Relaxed structures from a DFT study of the reaction AlH3(N(CH3)3)* → AlH2(N(CH3)3)* + H* on Al-terminated θ-CuAl2(001) precovered with 8.2 Cl per nm²

They can include metastable forms and reference structures, such as a clean host or a free molecule. Learned potentials proposed many of the starting structures, and made any amorphous part.

A slab (Al64Cl12Cu24), relaxed in rev-vdW-DF2 with the first 48 atoms held:
100
Lattice="12.0884 0 0 0 12.0884 0 0 0 27.5" pbc="T T F"
Al 3.979 0.957 6
Al 10.023 0.957 6
Al 0.957 2.065 6
Al 7.001 2.065 6
Al 5.088 3.979 6
Al 11.132 3.979 6
Al 2.065 5.088 6
Al 8.11 5.088 6
Al 3.979 7.001 6
Al 10.023 7.001 6
Al 0.957 8.11 6
Al 7.001 8.11 6
Al 5.088 10.023 6
Al 11.132 10.023 6
Al 2.065 11.132 6
Al 8.11 11.132 6
Cu 0 0 7.218
Cu 6.044 0 7.218
Cu 3.022 3.022 7.218
Cu 9.066 3.022 7.218
Cu 0 6.044 7.218
Cu 6.044 6.044 7.218
Cu 3.022 9.066 7.218
Cu 9.066 9.066 7.218
Al 2.065 0.957 8.435
Al 8.11 0.957 8.435
Al 5.088 2.065 8.435
Al 11.132 2.065 8.435
Al 0.957 3.979 8.435
Al 7.001 3.979 8.435
Al 3.979 5.088 8.435
Al 10.023 5.088 8.435
Al 2.065 7.001 8.435
Al 8.11 7.001 8.435
Al 5.088 8.11 8.435
Al 11.132 8.11 8.435
Al 0.957 10.023 8.435
Al 7.001 10.023 8.435
Al 3.979 11.132 8.435
Al 10.023 11.132 8.435
Cu 0 0 9.653
Cu 6.044 0 9.653
Cu 3.022 3.022 9.653
Cu 9.066 3.022 9.653
Cu 0 6.044 9.653
Cu 6.044 6.044 9.653
Cu 3.022 9.066 9.653
Cu 9.066 9.066 9.653
Al 3.915 0.917 10.737
Al 0.923 2.103 10.705
Al 5.138 3.896 10.755
Al 10.029 6.99 10.791
Al 0.964 8.139 10.803
Al 6.929 8.126 10.756
Al 5.037 10.038 10.826
Al 8.131 11.207 10.823
Al 10.036 1.004 10.876
Al 2.069 5.1 10.87
Al 8.125 5.055 10.856
Al 3.991 6.998 10.942
Al 11.139 10.057 10.903
Al 2.027 11.1 10.919
Al 7.048 1.998 10.98
Al 11.12 4.012 10.957
Cu 2.997 3.013 12.005
Cu 9.043 9.101 12
Cu 12.067 0.061 12.142
Cu 6.074 5.937 12.145
Cu 0.047 6.118 12.125
Cu 3.017 9.043 12.248
Cu 5.917 12.081 12.181
Cu 9.07 3.02 12.275
Al 8.249 7.009 12.994
Al 6.963 9.836 12.993
Al 4.525 1.653 13.347
Al 4.222 4.736 13.258
Al 10.958 8.301 13.31
Al 9.951 11.061 13.327
Al 8.035 0.84 13.407
Al 1.447 1.647 13.364
Al 10.159 5.179 13.385
Al 5.119 7.868 13.436
Al 0.98 10.241 13.387
Al 0.896 4.238 13.523
Al 10.846 1.801 13.572
Al 7.439 4.365 13.609
Al 1.467 7.557 13.559
Al 4.454 10.581 13.61
Cl 5.542 3.236 14.737
Cl 2.974 1.285 15.046
Cl 2.688 4.851 14.955
Cl 10.105 9.609 15.185
Cl 11.387 4.743 15.268
Cl 1.127 10.891 15.419
Cl 7.436 0.78 15.481
Cl 5.023 7.102 15.452
Cl 8.037 4.894 15.643
Cl 10.819 1.409 15.687
Cl 1.294 7.587 15.696
Cl 4.62 10.593 15.734
